Relaxed structures from a DFT study of the reaction O-H* + SiMe3(NHSiMe3) → O-SiMe3* + SiMe3(NH2) (first ligand exchange) on α-cristobalite SiO2(101) with 4.9 single silanols per nm²

They can include metastable forms and reference structures, such as a clean host or a free molecule. Learned potentials proposed many of the starting structures, and made any amorphous part.

A slab (C6H35NO64Si34), relaxed in r2SCAN+rVV10 with the first 40 atoms held:
140
Lattice="12.8567 0 0 -2.0524 12.6918 0 0 0 27.5" pbc="T T F"
H 7.08 2.814 6
H 3.353 5.987 6
H -0.375 9.16 6
H 8.755 12.333 6
H 1.73 0.184 6.474
H 10.859 3.357 6.474
H 7.132 6.53 6.474
H 3.405 9.703 6.474
O 5.86 1.102 7.332
O 2.133 4.275 7.332
O 11.262 7.448 7.332
O 7.535 10.621 7.332
Si 6.589 2.542 7.355
Si 2.862 5.715 7.355
Si -0.866 8.888 7.355
Si 8.264 12.061 7.355
Si 2.254 0.295 7.843
O 9.267 0.518 7.773
Si 11.383 3.467 7.843
O 5.539 3.691 7.773
Si 7.656 6.64 7.843
O 1.812 6.864 7.773
Si 3.929 9.813 7.843
O 10.941 10.037 7.773
O 0 2.816 7.898
O 9.129 5.989 7.898
O 5.402 9.162 7.898
O 1.675 12.335 7.898
Si 5.232 0.017 8.345
O 2.383 1.84 8.29
Si 1.505 3.19 8.345
O 11.512 5.013 8.29
Si 10.634 6.363 8.345
O 7.785 8.186 8.29
Si 6.907 9.536 8.345
O 4.058 11.358 8.29
O 7.806 2.577 8.414
O 4.078 5.75 8.414
O 0.351 8.923 8.414
O 9.481 12.096 8.414
Si 9.106 1.72 8.85
O 10.408 2.675 8.864
Si 5.376 4.892 8.856
O 6.681 5.845 8.865
Si 1.647 8.065 8.851
O 2.954 9.016 8.865
Si 10.782 11.24 8.85
O -0.773 12.196 8.863
O 5.271 0.655 9.824
O 1.537 3.832 9.822
O 10.638 6.996 9.83
O 6.926 10.158 9.833
O 8.922 1.136 10.346
O 1.414 7.502 10.346
O 5.17 4.335 10.36
O 10.607 10.671 10.351
O 0.09 2.144 11.214
O 1.811 11.624 11.218
Si 4.62 0.366 11.265
Si 0.871 3.563 11.261
O 9.211 5.332 11.276
Si 9.992 6.752 11.287
O 5.495 8.48 11.272
Si 6.285 9.896 11.287
O 3.576 1.548 11.614
O -0.152 4.758 11.612
O 8.978 7.954 11.646
O 5.252 11.09 11.638
Si 9.408 1.347 11.875
Si 5.65 4.5 11.9
Si 1.932 7.657 11.871
Si -1.755 10.874 11.879
O 3.403 7.019 12.015
O 10.882 0.739 12.121
O 7.125 3.88 12.096
O -0.281 10.26 12.111
O 9.511 2.908 12.263
O 5.758 6.051 12.343
O 2.081 9.213 12.3
O -1.639 12.438 12.271
O 5.776 0.378 12.394
Si 12.427 1.118 12.362
O 2.032 3.556 12.386
Si 8.661 4.279 12.383
O 11.175 6.761 12.388
Si 4.923 7.432 12.374
O 7.45 9.917 12.405
Si 1.267 10.608 12.364
Si 3.345 2.683 12.748
O 8.371 0.554 12.831
O 4.615 3.678 12.835
Si -0.377 5.883 12.758
O 0.904 6.87 12.839
Si 8.795 9.094 12.79
O 10.063 10.092 12.828
Si 5.059 12.227 12.777
O -0.216 1.826 13.819
O 1.488 11.321 13.819
O 8.789 4.917 13.87
O 5.107 8.064 13.861
H 4.895 8.995 13.997
H 0.69 1.801 14.157
O 2.992 1.952 14.164
H 9.679 5.133 14.176
O -0.712 5.163 14.177
H 2.387 11.271 14.169
O 4.825 11.491 14.198
H 3.291 1.04 14.256
H -0.46 4.238 14.273
O 8.673 8.464 14.275
H 6.731 2.045 14.376
H 8.048 11.695 14.385
H 7.908 7.909 14.451
H 9.787 2.069 14.963
H 5.246 11.91 15.016
H 11.09 0.066 15.386
C 6.536 2.238 15.432
H 9.311 11.014 15.406
C 8.54 11.787 15.356
H 6.425 3.32 15.541
H 5.571 1.788 15.684
H 6.319 9.469 15.85
C 9.541 2.323 15.995
H 9.475 3.412 16.055
Si 7.904 1.618 16.536
N 5.901 12.541 16.474
H 10.371 2.005 16.629
C 6.737 9.778 16.81
Si 7.338 11.543 16.752
H 7.566 9.104 17.036
H 5.135 12.175 17.038
H 5.971 9.63 17.576
C 7.544 2.137 18.297
H 10.546 0.307 18.419
H 7.476 3.225 18.376
C 8.147 11.964 18.386
H 6.594 1.727 18.65
H 9.016 11.323 18.556
H 8.327 1.801 18.981
H 7.46 11.817 19.223

A slab (C6H35NO64Si34), relaxed in r2SCAN+rVV10 with the first 40 atoms held:
140
Lattice="12.8567 0 0 -2.0524 12.6918 0 0 0 27.5" pbc="T T F"
H 7.08 2.814 6
H 3.353 5.987 6
H -0.375 9.16 6
H 8.755 12.333 6
H 1.73 0.184 6.474
H 10.859 3.357 6.474
H 7.132 6.53 6.474
H 3.405 9.703 6.474
O 5.86 1.102 7.332
O 2.133 4.275 7.332
O 11.262 7.448 7.332
O 7.535 10.621 7.332
Si 6.589 2.542 7.355
Si 2.862 5.715 7.355
Si -0.866 8.888 7.355
Si 8.264 12.061 7.355
Si 2.254 0.295 7.843
O 9.267 0.518 7.773
Si 11.383 3.467 7.843
O 5.539 3.691 7.773
Si 7.656 6.64 7.843
O 1.812 6.864 7.773
Si 3.929 9.813 7.843
O 10.941 10.037 7.773
O 0 2.816 7.898
O 9.129 5.989 7.898
O 5.402 9.162 7.898
O 1.675 12.335 7.898
Si 5.232 0.017 8.345
O 2.383 1.84 8.29
Si 1.505 3.19 8.345
O 11.512 5.013 8.29
Si 10.634 6.363 8.345
O 7.785 8.186 8.29
Si 6.907 9.536 8.345
O 4.058 11.358 8.29
O 7.806 2.577 8.414
O 4.078 5.75 8.414
O 0.351 8.923 8.414
O 9.481 12.096 8.414
Si 9.108 1.721 8.849
O 10.408 2.678 8.863
Si 5.378 4.892 8.851
O 6.679 5.848 8.863
Si 1.648 8.063 8.851
O 2.952 9.018 8.865
Si 10.782 11.238 8.854
O -0.775 12.195 8.864
O 5.249 0.663 9.821
O 1.53 3.833 9.823
O 10.659 7.011 9.82
O 6.892 10.165 9.834
O 5.19 4.304 10.344
O 1.435 7.476 10.34
O 8.941 1.148 10.35
O 10.602 10.664 10.355
O 0.066 2.175 11.235
O 9.16 5.385 11.228
O 1.759 11.684 11.247
Si 4.588 0.415 11.266
Si 0.851 3.591 11.259
Si 9.976 6.785 11.258
O 5.462 8.547 11.333
Si 6.251 9.96 11.303
O 3.557 1.616 11.602
O -0.169 4.796 11.588
O 8.978 8.005 11.591
O 5.253 11.182 11.651
Si 9.407 1.4 11.879
Si 5.659 4.531 11.877
Si 1.926 7.674 11.87
Si 11.08 10.878 11.889
O 7.13 3.917 12.135
O 3.389 7.036 12.082
O -0.304 10.275 12.145
O 10.867 0.781 12.178
O 9.534 2.973 12.222
O 5.781 6.096 12.236
O 2.062 9.24 12.235
O -1.666 12.447 12.255
O 5.747 0.455 12.388
Si 12.424 1.137 12.382
O 2.004 3.603 12.395
Si 8.67 4.33 12.36
O 11.131 6.777 12.39
Si 4.916 7.452 12.403
O 7.443 9.987 12.397
Si 1.251 10.627 12.373
Si 3.334 2.749 12.739
Si -0.403 5.914 12.74
O 8.337 0.662 12.837
O 4.6 3.749 12.821
O 0.869 6.908 12.83
Si 8.755 9.113 12.756
O 10.031 10.104 12.844
Si 5.036 12.319 12.789
O -0.162 1.814 13.844
O 8.896 5.001 13.831
O 1.512 11.28 13.845
O 5.008 8.025 13.913
H 0.761 1.792 14.137
O 2.992 2.042 14.17
H 9.802 4.952 14.169
O -0.752 5.179 14.153
H 5.861 8.346 14.224
O 8.442 8.378 14.172
H 2.413 11.171 14.181
O 4.798 11.638 14.228
H -0.377 4.304 14.298
H 8.694 7.452 14.255
H 3.426 1.205 14.369
H 6.397 2.088 14.434
H 7.888 11.882 14.38
H 9.402 2.259 14.85
H 5.171 12.098 15.035
C 6.452 2.585 15.405
H 7.306 3.265 15.378
C 8.225 11.794 15.414
H 9.314 11.894 15.416
H 5.553 3.2 15.498
H 10.939 2.216 15.706
C 9.859 2.108 15.829
H 7.989 10.783 15.757
H 2.648 12.566 16.05
N 7.753 0.157 16.529
Si 9.502 0.405 16.495
H 9.51 2.903 16.492
Si 6.519 1.382 16.822
C 4.895 0.465 16.949
H 4.066 1.165 17.075
H 5.483 12.009 17.063
H 2.823 12.47 17.799
C 10.177 0.25 18.233
H 11.263 0.378 18.242
C 6.834 2.305 18.418
H 7.779 2.851 18.387
H 6.041 3.034 18.607
H 7.911 11.957 18.657
H 9.746 1 18.899
H 6.871 1.626 19.274

A slab (C6H35NO64Si34), relaxed in r2SCAN+rVV10 with the first 40 atoms held:
140
Lattice="12.8567 0 0 -2.0524 12.6918 0 0 0 27.5" pbc="T T F"
H 7.08 2.814 6
H 3.353 5.987 6
H -0.375 9.16 6
H 8.755 12.333 6
H 1.73 0.184 6.474
H 10.859 3.357 6.474
H 7.132 6.53 6.474
H 3.405 9.703 6.474
O 5.86 1.102 7.332
O 2.133 4.275 7.332
O 11.262 7.448 7.332
O 7.535 10.621 7.332
Si 6.589 2.542 7.355
Si 2.862 5.715 7.355
Si -0.866 8.888 7.355
Si 8.264 12.061 7.355
Si 2.254 0.295 7.843
O 9.267 0.518 7.773
Si 11.383 3.467 7.843
O 5.539 3.691 7.773
Si 7.656 6.64 7.843
O 1.812 6.864 7.773
Si 3.929 9.813 7.843
O 10.941 10.037 7.773
O 0 2.816 7.898
O 9.129 5.989 7.898
O 5.402 9.162 7.898
O 1.675 12.335 7.898
Si 5.232 0.017 8.345
O 2.383 1.84 8.29
Si 1.505 3.19 8.345
O 11.512 5.013 8.29
Si 10.634 6.363 8.345
O 7.785 8.186 8.29
Si 6.907 9.536 8.345
O 4.058 11.358 8.29
O 7.806 2.577 8.414
O 4.078 5.75 8.414
O 0.351 8.923 8.414
O 9.481 12.096 8.414
Si 5.375 4.889 8.85
Si 9.106 1.72 8.85
O 10.407 2.676 8.863
O 6.678 5.846 8.866
Si 1.649 8.065 8.85
O 2.954 9.017 8.866
Si 10.783 11.24 8.852
O -0.773 12.197 8.863
O 5.269 0.678 9.81
O 1.543 3.838 9.82
O 10.647 6.995 9.83
O 6.89 10.153 9.84
O 8.928 1.144 10.349
O 5.159 4.291 10.335
O 1.438 7.49 10.345
O 10.621 10.677 10.358
O 0.094 2.159 11.211
O 1.846 11.639 11.215
Si 4.626 0.395 11.253
Si 0.876 3.576 11.258
O 9.184 5.368 11.279
Si 9.994 6.771 11.288
Si 6.286 9.938 11.322
O 5.512 8.513 11.364
O 3.557 1.559 11.596
O -0.144 4.774 11.605
O 9.006 7.996 11.635
O 5.269 11.14 11.685
Si 9.421 1.378 11.873
Si 5.658 4.465 11.863
Si 1.942 7.664 11.873
Si -1.729 10.89 11.884
O 10.889 0.757 12.122
O 7.131 3.842 12.056
O 3.407 7.011 12.061
O -0.249 10.293 12.118
O 9.543 2.945 12.237
O 5.775 6.026 12.259
O 2.097 9.221 12.278
O -1.63 12.456 12.271
O 5.79 0.456 12.365
Si 12.434 1.133 12.361
O 2.035 3.571 12.388
Si 8.651 4.288 12.367
O 11.168 6.753 12.4
Si 4.941 7.401 12.385
O 7.493 9.979 12.395
Si 1.305 10.625 12.363
Si 3.343 2.687 12.739
O 8.381 0.615 12.846
O 4.621 3.675 12.826
Si -0.37 5.889 12.761
O 0.9 6.892 12.839
Si 8.816 9.13 12.785
O 10.105 10.099 12.844
Si 5.055 12.303 12.799
O -0.208 1.847 13.817
O 1.55 11.329 13.818
O 8.724 4.911 13.863
O 5.157 8.032 13.873
H 2.461 11.297 14.145
H 0.699 1.819 14.155
O 2.998 1.957 14.157
H -0.485 4.217 14.242
O -0.663 5.163 14.184
H 9.58 5.227 14.173
O 4.761 11.662 14.246
H 3.315 1.051 14.258
O 8.65 8.479 14.258
H 6.818 2.149 14.402
H 8.038 11.763 14.371
H 7.778 8.128 14.462
H 4.746 7.59 14.619
H 9.896 2.102 14.975
H 5.218 12.064 15.043
C 8.525 11.812 15.347
H 11.11 0.071 15.406
H 9.267 11.01 15.383
C 6.647 2.39 15.453
H 6.596 3.48 15.524
H 5.665 1.996 15.73
H 6.116 9.665 15.708
C 9.661 2.373 16.005
H 9.642 3.465 16.059
N 5.932 12.661 16.512
Si 8 1.735 16.556
H 10.477 2.025 16.642
C 6.592 9.847 16.674
Si 7.306 11.572 16.728
H 7.381 9.104 16.815
H 5.148 12.322 17.067
H 5.845 9.691 17.458
C 7.671 2.285 18.314
H 7.645 3.376 18.385
C 8.137 11.859 18.379
H 10.595 0.179 18.456
H 8.966 11.162 18.522
H 6.708 1.914 18.676
H 8.444 1.924 18.997
H 7.44 11.719 19.209

A slab (C6H35NO64Si34), relaxed in r2SCAN+rVV10 with the first 40 atoms held:
140
Lattice="12.8567 0 0 -2.0524 12.6918 0 0 0 27.5" pbc="T T F"
H 7.08 2.814 6
H 3.353 5.987 6
H -0.375 9.16 6
H 8.755 12.333 6
H 1.73 0.184 6.474
H 10.859 3.357 6.474
H 7.132 6.53 6.474
H 3.405 9.703 6.474
O 5.86 1.102 7.332
O 2.133 4.275 7.332
O 11.262 7.448 7.332
O 7.535 10.621 7.332
Si 6.589 2.542 7.355
Si 2.862 5.715 7.355
Si -0.866 8.888 7.355
Si 8.264 12.061 7.355
Si 2.254 0.294 7.843
O 9.266 0.518 7.774
Si 11.383 3.467 7.843
O 5.539 3.691 7.774
Si 7.656 6.64 7.843
O 1.812 6.864 7.774
Si 3.929 9.813 7.843
O 10.942 10.037 7.774
O 0 2.816 7.898
O 9.129 5.989 7.898
O 5.402 9.162 7.898
O 1.675 12.335 7.898
Si 5.232 0.017 8.345
O 2.383 1.84 8.29
Si 1.505 3.19 8.345
O 11.512 5.013 8.29
Si 10.634 6.363 8.345
O 7.785 8.186 8.29
Si 6.907 9.536 8.345
O 4.058 11.358 8.29
O 7.806 2.577 8.414
O 4.078 5.75 8.414
O 0.351 8.923 8.414
O 9.48 12.096 8.414
Si 9.102 1.72 8.847
O 10.409 2.67 8.865
Si 5.379 4.893 8.854
O 6.681 5.849 8.863
Si 1.651 8.068 8.857
O 2.955 9.02 8.863
Si 10.776 11.238 8.85
O -0.775 12.19 8.866
O 5.263 0.623 9.838
O 1.538 3.802 9.84
O 10.674 7.002 9.824
O 6.937 10.185 9.819
O 8.863 1.154 10.337
O 10.546 10.665 10.344
O 5.197 4.328 10.355
O 1.466 7.524 10.37
O 9.234 5.306 11.215
O 5.472 8.505 11.201
Si 4.61 0.391 11.293
O 0.076 2.159 11.279
Si 0.898 3.557 11.298
Si 10.004 6.729 11.259
Si 6.257 9.923 11.251
O 1.721 11.694 11.287
O 3.618 1.625 11.605
O -0.113 4.775 11.627
O 8.97 7.923 11.595
O 5.24 11.122 11.6
Si 9.377 1.337 11.858
Si 5.673 4.54 11.89
Si 1.926 7.73 11.912
Si 11.032 10.843 11.875
O 10.844 0.684 12.001
O 7.15 3.934 12.13
O -0.357 10.211 12.071
O 3.404 7.131 12.159
O 9.524 2.896 12.265
O 5.784 6.109 12.265
O 2.013 9.286 12.339
O -1.707 12.402 12.295
O 5.766 0.379 12.422
Si 12.364 1.092 12.352
O 2.05 3.554 12.43
Si 8.702 4.282 12.362
O 11.154 6.745 12.396
Si 4.959 7.49 12.362
O 7.417 9.915 12.379
Si 1.163 10.662 12.406
Si 8.729 9.046 12.735
O 8.347 0.569 12.831
Si 3.397 2.717 12.784
O 4.626 3.771 12.843
Si -0.37 5.901 12.759
O 0.88 6.922 12.847
O 9.994 10.049 12.837
Si 5.05 12.228 12.776
O 12.507 1.804 13.811
O 8.935 4.992 13.816
O 5.206 8.211 13.808
O 1.311 11.434 13.819
H 6.123 8.223 14.117
H 3.356 1.012 14.201
O 3.221 1.969 14.209
H 9.839 4.949 14.155
O -0.703 5.188 14.188
H 8.665 7.388 14.235
O 8.384 8.308 14.15
H 4.839 10.535 14.205
O 4.923 11.495 14.214
H -0.305 4.322 14.339
H -0.802 8.854 14.532
H -0.15 1.226 14.555
H 2.78 8.767 14.737
H 1.183 11.015 14.709
H -1.139 12.059 14.71
H 1.524 7.711 15.38
H 10.57 8.682 15.465
C -1.206 8.822 15.547
C 2.426 8.268 15.64
H 10.18 11.774 15.555
C -1.598 11.893 15.686
H 3.192 7.544 15.927
H -0.795 7.94 16.046
H 0.634 0.081 16.313
Si -0.849 10.381 16.5
N 0.887 10.636 16.487
H 3.936 11.118 16.506
H 1.125 11.573 16.803
Si 2.128 9.491 17.007
C 3.651 10.503 17.363
H 4.498 9.855 17.602
H 10.206 10.209 18.179
C -1.559 10.252 18.224
H 3.499 11.166 18.219
H 0.738 7.926 18.365
C 1.608 8.561 18.546
H -1.214 9.36 18.749
H -1.29 11.121 18.83
H 2.42 7.908 18.877
H 1.366 9.236 19.37

A slab (H16O64Si32), relaxed in r2SCAN+rVV10 with the first 40 atoms held:
112
Lattice="12.8567 0 0 -2.0524 12.6918 0 0 0 27.5" pbc="T T F"
H 7.08 2.814 6
H 3.353 5.987 6
H -0.375 9.16 6
H 8.755 12.333 6
H 1.73 0.184 6.474
H 10.859 3.357 6.474
H 7.132 6.53 6.474
H 3.405 9.703 6.474
O 5.86 1.102 7.332
O 2.133 4.275 7.332
O 11.262 7.448 7.332
O 7.535 10.621 7.332
Si 6.589 2.542 7.355
Si 2.862 5.715 7.355
Si -0.866 8.888 7.355
Si 8.264 12.061 7.355
Si 2.254 0.294 7.843
O 9.266 0.518 7.774
Si 11.383 3.467 7.843
O 5.539 3.691 7.774
Si 7.656 6.64 7.843
O 1.812 6.864 7.774
Si 3.929 9.813 7.843
O 10.942 10.037 7.774
O 0 2.816 7.898
O 9.129 5.989 7.898
O 5.402 9.162 7.898
O 1.675 12.335 7.898
Si 5.232 0.017 8.345
O 2.383 1.84 8.29
Si 1.505 3.19 8.345
O 11.512 5.013 8.29
Si 10.634 6.363 8.345
O 7.785 8.186 8.29
Si 6.907 9.536 8.345
O 4.058 11.358 8.29
O 7.806 2.577 8.414
O 4.078 5.75 8.414
O 0.351 8.923 8.414
O 9.48 12.096 8.414
Si 10.78 11.239 8.849
Si 9.107 1.72 8.851
O 10.408 2.675 8.864
Si 5.376 4.892 8.856
O 6.68 5.846 8.864
Si 1.647 8.065 8.851
O 2.954 9.017 8.865
O -0.773 12.194 8.863
O 5.267 0.64 9.834
O 1.541 3.841 9.818
O 10.639 7.004 9.826
O 6.935 10.154 9.835
O 8.929 1.139 10.349
O 1.414 7.506 10.348
O 10.587 10.668 10.345
O 5.178 4.327 10.357
O 0.097 2.158 11.212
O 1.788 11.63 11.238
Si 4.61 0.363 11.277
Si 0.876 3.577 11.257
O 9.206 5.354 11.274
Si 9.995 6.769 11.285
O 5.481 8.5 11.283
Si 6.29 9.902 11.288
O 3.586 1.558 11.632
O -0.148 4.771 11.606
O 8.988 7.979 11.643
O 5.271 11.118 11.617
Si 9.429 1.366 11.873
Si 5.664 4.504 11.894
Si 1.932 7.66 11.872
Si 11.09 10.877 11.869
O 3.403 7.02 12.011
O 10.897 0.747 12.121
O 7.14 3.889 12.097
O -0.303 10.234 12.079
O 9.534 2.928 12.244
O -1.621 12.443 12.241
O 5.767 6.06 12.319
O 2.076 9.217 12.305
O 5.766 0.359 12.415
Si 12.446 1.123 12.357
O 2.042 3.578 12.378
Si 8.675 4.292 12.383
O 11.18 6.774 12.383
Si 4.922 7.432 12.374
O 7.441 9.921 12.42
Si 1.237 10.597 12.364
Si 5.08 12.255 12.749
O 8.381 0.581 12.833
Si 3.35 2.706 12.753
O 4.63 3.687 12.836
Si -0.378 5.892 12.755
O 0.907 6.874 12.842
Si 8.795 9.106 12.799
O 10.038 10.136 12.836
O -0.19 1.815 13.816
O 1.405 11.299 13.829
O 8.814 4.922 13.87
O 5.102 8.035 13.87
H 4.912 8.967 14.021
H 0.715 1.784 14.157
O 2.977 2.002 14.176
H 9.706 5.085 14.201
O -0.725 5.17 14.169
O 4.863 11.505 14.189
H 3.337 1.125 14.342
H -0.419 4.265 14.294
O 8.69 8.465 14.276
H 2.244 11.153 14.278
H 8.045 7.767 14.419
H 5.502 11.69 14.881

A slab (C3H24O64Si33), relaxed in r2SCAN+rVV10 with the first 40 atoms held:
124
Lattice="12.8567 0 0 -2.0524 12.6918 0 0 0 27.5" pbc="T T F"
H 7.08 2.814 6
H 3.353 5.987 6
H -0.375 9.16 6
H 8.755 12.333 6
H 1.73 0.184 6.474
H 10.859 3.357 6.474
H 7.132 6.53 6.474
H 3.405 9.703 6.474
O 5.86 1.102 7.332
O 2.133 4.275 7.332
O 11.262 7.448 7.332
O 7.535 10.621 7.332
Si 6.589 2.542 7.355
Si 2.862 5.715 7.355
Si -0.866 8.888 7.355
Si 8.264 12.061 7.355
Si 2.254 0.295 7.843
O 9.267 0.518 7.773
Si 11.383 3.467 7.843
O 5.539 3.691 7.773
Si 7.656 6.64 7.843
O 1.812 6.864 7.773
Si 3.929 9.813 7.843
O 10.941 10.037 7.773
O 0 2.816 7.898
O 9.129 5.989 7.898
O 5.402 9.162 7.898
O 1.675 12.335 7.898
Si 5.232 0.017 8.345
O 2.383 1.84 8.29
Si 1.505 3.19 8.345
O 11.512 5.013 8.29
Si 10.634 6.363 8.345
O 7.785 8.186 8.29
Si 6.907 9.536 8.345
O 4.058 11.358 8.29
O 7.806 2.577 8.414
O 4.078 5.75 8.414
O 0.351 8.923 8.414
O 9.481 12.096 8.414
Si 10.775 11.238 8.847
Si 9.108 1.72 8.852
O 10.408 2.678 8.862
Si 5.379 4.893 8.854
O 6.681 5.848 8.863
Si 1.649 8.066 8.853
O 2.953 9.02 8.865
O -0.773 12.187 8.866
O 5.251 0.617 9.845
O 1.532 3.831 9.823
O 10.67 7.011 9.819
O 6.924 10.176 9.825
O 10.522 10.663 10.334
O 8.943 1.15 10.353
O 5.195 4.328 10.358
O 1.449 7.498 10.354
O 0.143 2.114 11.239
O 9.217 5.332 11.21
O 5.478 8.516 11.249
Si 4.623 0.385 11.312
Si 0.88 3.556 11.268
Si 9.999 6.748 11.255
Si 6.268 9.932 11.275
O 1.765 11.672 11.334
O 3.616 1.609 11.635
O -0.17 4.733 11.616
O 8.974 7.943 11.598
O 5.26 11.14 11.627
Si 9.431 1.368 11.884
Si 5.683 4.538 11.89
Si 1.928 7.676 11.89
Si 11.053 10.825 11.851
O -0.339 10.168 11.971
O 10.902 0.754 12.132
O 7.156 3.928 12.125
O 3.408 7.074 12.102
O 9.547 2.935 12.257
O 5.793 6.103 12.276
O 2.024 9.228 12.329
O -1.65 12.378 12.271
O 5.787 0.406 12.432
Si 12.458 1.086 12.378
O 2.048 3.603 12.386
Si 8.703 4.305 12.361
O 11.161 6.754 12.383
Si 4.944 7.473 12.374
O 7.439 9.933 12.389
Si 1.163 10.599 12.388
Si -0.39 5.873 12.746
O 8.376 0.605 12.832
Si 3.373 2.752 12.756
O 4.639 3.751 12.844
O 0.896 6.852 12.829
Si 8.748 9.06 12.751
O 10.027 10.049 12.835
Si 5.083 12.264 12.79
O -0.156 1.765 13.841
O 8.925 5.012 13.815
O 5.096 8.162 13.843
O 1.227 11.244 13.862
H 0.761 1.759 14.153
O 3.008 2.061 14.188
H 9.825 4.96 14.166
O -0.749 5.175 14.174
H 5.991 8.204 14.205
O 8.418 8.333 14.169
O 4.967 11.577 14.248
H 8.722 7.425 14.28
H 4.71 10.65 14.287
H 3.481 1.255 14.419
H -0.369 4.308 14.351
H 0.108 8.446 14.732
H -1.243 9.578 14.878
C -0.291 9.277 15.321
Si 0.922 10.684 15.408
H 2.978 9.322 15.544
H -0.696 12.5 15.849
C 2.535 10.125 16.141
H 3.253 10.947 16.196
H -0.496 8.896 16.325
C 0.201 12.121 16.346
H 2.958 0.256 16.46
H 2.391 9.738 17.152
H -0.091 11.811 17.352

A slab (C3H24O64Si33), relaxed in r2SCAN+rVV10 with the first 40 atoms held:
124
Lattice="12.8567 0 0 -2.0524 12.6918 0 0 0 27.5" pbc="T T F"
H 7.08 2.814 6
H 3.353 5.987 6
H -0.375 9.16 6
H 8.755 12.333 6
H 1.73 0.184 6.474
H 10.859 3.357 6.474
H 7.132 6.53 6.474
H 3.405 9.703 6.474
O 5.86 1.102 7.332
O 2.133 4.275 7.332
O 11.262 7.448 7.332
O 7.535 10.621 7.332
Si 6.589 2.542 7.355
Si 2.862 5.715 7.355
Si -0.866 8.888 7.355
Si 8.264 12.061 7.355
Si 2.254 0.295 7.843
O 9.267 0.518 7.773
Si 11.383 3.467 7.843
O 5.539 3.691 7.773
Si 7.656 6.64 7.843
O 1.812 6.864 7.773
Si 3.929 9.813 7.843
O 10.941 10.037 7.773
O 0 2.816 7.898
O 9.129 5.989 7.898
O 5.402 9.162 7.898
O 1.675 12.335 7.898
Si 5.232 0.017 8.345
O 2.383 1.84 8.29
Si 1.505 3.19 8.345
O 11.512 5.013 8.29
Si 10.634 6.363 8.345
O 7.785 8.186 8.29
Si 6.907 9.536 8.345
O 4.058 11.358 8.29
O 7.806 2.577 8.414
O 4.078 5.75 8.414
O 0.351 8.923 8.414
O 9.481 12.096 8.414
Si 10.775 11.238 8.847
Si 9.108 1.72 8.852
O 10.408 2.678 8.862
Si 5.378 4.893 8.854
O 6.681 5.848 8.863
Si 1.649 8.065 8.853
O 2.953 9.02 8.865
O -0.773 12.187 8.866
O 5.25 0.619 9.844
O 1.532 3.833 9.822
O 10.668 7.01 9.82
O 6.925 10.176 9.824
O 10.525 10.663 10.334
O 8.942 1.15 10.353
O 5.195 4.328 10.358
O 1.448 7.498 10.354
O 0.136 2.121 11.237
O 9.213 5.334 11.214
O 5.474 8.516 11.243
Si 4.621 0.388 11.311
Si 0.878 3.56 11.266
Si 9.996 6.75 11.257
Si 6.265 9.932 11.271
O 1.761 11.677 11.331
O 3.615 1.613 11.636
O -0.168 4.741 11.612
O 8.973 7.947 11.6
O 5.256 11.141 11.62
Si 9.427 1.368 11.885
Si 5.68 4.539 11.891
Si 1.926 7.68 11.891
Si 11.051 10.83 11.852
O -0.34 10.174 11.981
O 10.9 0.756 12.135
O 7.152 3.929 12.129
O 3.404 7.076 12.107
O 9.543 2.935 12.257
O 5.79 6.104 12.275
O 2.024 9.233 12.324
O -1.652 12.385 12.268
O 5.786 0.407 12.431
Si 12.455 1.091 12.377
O 2.044 3.605 12.385
Si 8.7 4.305 12.364
O 11.157 6.756 12.384
Si 4.942 7.475 12.371
O 7.432 9.933 12.389
Si 1.165 10.604 12.388
Si -0.391 5.878 12.745
O 8.373 0.602 12.831
Si 3.368 2.753 12.757
O 4.635 3.753 12.846
O 0.89 6.861 12.831
Si 8.744 9.064 12.752
O 10.021 10.057 12.833
Si 5.079 12.261 12.786
O -0.156 1.772 13.838
O 8.924 5.009 13.819
O 5.103 8.168 13.838
O 1.242 11.248 13.863
H 0.763 1.772 14.144
O 2.995 2.065 14.188
H 9.825 4.959 14.167
O -0.749 5.175 14.171
H 5.999 8.204 14.198
O 8.414 8.341 14.17
O 4.959 11.565 14.24
H -0.37 4.307 14.346
H 8.728 7.437 14.29
H 4.73 10.631 14.27
H 3.467 1.263 14.433
H -0.114 8.562 14.683
H -1.323 9.81 14.996
C -0.378 9.39 15.346
H 2.933 9.149 15.359
Si 0.976 10.665 15.408
C 2.559 9.921 16.037
H -0.414 12.623 16.012
H 3.333 10.682 16.151
H -0.548 8.97 16.341
C 0.469 12.134 16.43
H 3.32 0.184 16.509
H 2.405 9.453 17.012
H 0.22 11.826 17.448
